Relaxed structures: Y3Si5 on Si(001), with segregated W

The contact is strained to fit the semiconductor's face, in one or more orientations, and the learned potential PET-MAD chose the terminations. DFT then relaxed each cell, with the semiconductor's middle held.

A periodic cell with two interfaces (Si96W2Y16), relaxed in r2SCAN:
114
Lattice="7.6929 0 0 0 7.6929 0 -0.1576 -0.1696 38.5139" pbc="T T T"
Si 0 1.923 0.68
Si 3.846 1.923 0.68
Si 0 5.77 0.68
Si 3.846 5.77 0.68
Si 1.923 1.923 2.04
Si 5.77 1.923 2.04
Si 1.923 5.77 2.04
Si 5.77 5.77 2.04
Si 1.923 0 3.4
Si 5.77 0 3.4
Si 1.923 3.846 3.4
Si 5.77 3.846 3.4
Si 0 0 4.76
Si 3.846 0 4.76
Si 0 3.846 4.76
Si 3.846 3.846 4.76
Si -0.01 1.938 6.126
Si 3.82 1.944 6.125
Si 0.002 5.747 6.118
Si 3.857 5.751 6.135
Si 5.746 1.946 7.471
Si 1.901 1.97 7.51
Si 1.918 5.735 7.483
Si 5.791 5.708 7.501
Si 1.907 -0.007 8.768
Si 5.772 -0.006 8.753
Si 5.772 3.801 8.942
Si 1.894 3.873 8.959
Si -0.018 0.035 10.104
Si 3.849 7.617 10.069
Si 3.84 3.81 10.325
Si -0.028 3.861 10.391
Si 3.942 1.749 11.515
Si 3.834 5.816 11.616
Si 7.44 5.94 11.593
Si 0.103 1.82 11.665
Si 1.772 6.229 12.682
Si 2.105 1.029 12.835
Si 5.829 1.359 12.915
Si 5.612 6.481 13.11
Si 0.838 4.742 14.5
Si 3.461 1.845 14.786
W 5.55 0.544 15.168
Y 0.561 1.846 15.191
Y 5.607 4.227 15.157
Y 2.938 6.747 15.268
Si 7.455 6.618 15.564
Si 2.747 3.901 15.792
Si 6.106 2.129 17.109
Si 1.072 7.309 17.387
Y 3.228 1.698 17.748
Y 0.627 4.374 17.866
Y 5.81 6.977 18.021
Si 5.063 4.072 18.06
Si 2.98 6.288 18.214
Si 0.294 1.517 18.394
Si 6.345 4.847 19.939
Si 3.653 0.106 20.134
Si 1.734 2.168 20.215
Y 6.048 1.985 20.444
Y 0.838 7.029 20.398
Y 3.432 4.649 20.537
Si 0.566 4.098 20.989
Si 5.592 6.77 20.988
Si 3.786 2.327 22.227
Si 1.298 5.439 22.845
Si 6.988 7.446 22.832
Y 6.115 4.638 22.999
Y 1.029 2.157 23.149
Y 3.689 7.214 23.177
Si 5.739 1.66 23.401
Si 3.237 4.302 23.566
Si 6.737 2.873 25.142
Si 1.707 0.101 25.408
Y 3.746 2.27 25.411
Y 6.455 -0.069 25.722
Si 4.385 5.316 25.654
Y 1.334 4.945 25.776
Si 0.851 2.115 26.446
Si 3.643 7.436 26.853
Y 5.972 3.724 27.641
Si 3.71 1.823 28.238
Si 3.669 5.389 28.151
Si 7.494 6.257 28.278
Si 7.569 1.004 28.443
Si 1.736 5.606 29.505
W 3.686 7.46 29.647
Si 1.781 1.699 29.659
Si 5.618 1.658 29.689
Si 5.577 5.708 29.663
Si 1.715 3.693 30.939
Si 5.627 3.699 30.976
Si 1.736 7.501 31.092
Si 5.661 7.517 31.145
Si 3.663 3.68 32.328
Si 7.531 3.683 32.366
Si 3.668 7.522 32.44
Si 7.556 7.513 32.449
Si 3.689 1.754 33.754
Si 7.535 1.754 33.754
Si 3.689 5.6 33.754
Si 7.535 5.6 33.754
Si 1.766 1.754 35.114
Si 5.612 1.754 35.114
Si 1.766 5.6 35.114
Si 5.612 5.6 35.114
Si 1.766 3.677 36.474
Si 5.612 3.677 36.474
Si 1.766 7.523 36.474
Si 5.612 7.523 36.474
Si 3.689 3.677 37.834
Si 7.535 3.677 37.834
Si 3.689 7.523 37.834
Si 7.535 7.523 37.834
